Relaxed crystal structures

CaCuZnSi2 (I-4m2), relaxed in r2SCAN:
{"group": "I-4m2", "cell": {"a": 4.06, "c": 10.19}, "sites": [["Ca", "2a", 0, 0, 0], ["Cu", "2c", 0, 0.5, 0.25], ["Zn", "2d", 0, 0.5, 0.75], ["Si", "4e", 0, 0, 0.3847]]}

CaNiCuSi2 (I-4m2), relaxed in r2SCAN:
{"group": "I-4m2", "cell": {"a": 4.011, "c": 9.667}, "sites": [["Ca", "2a", 0, 0, 0], ["Cu", "2c", 0, 0.5, 0.25], ["Ni", "2d", 0, 0.5, 0.75], ["Si", "4e", 0, 0, 0.3738]]}
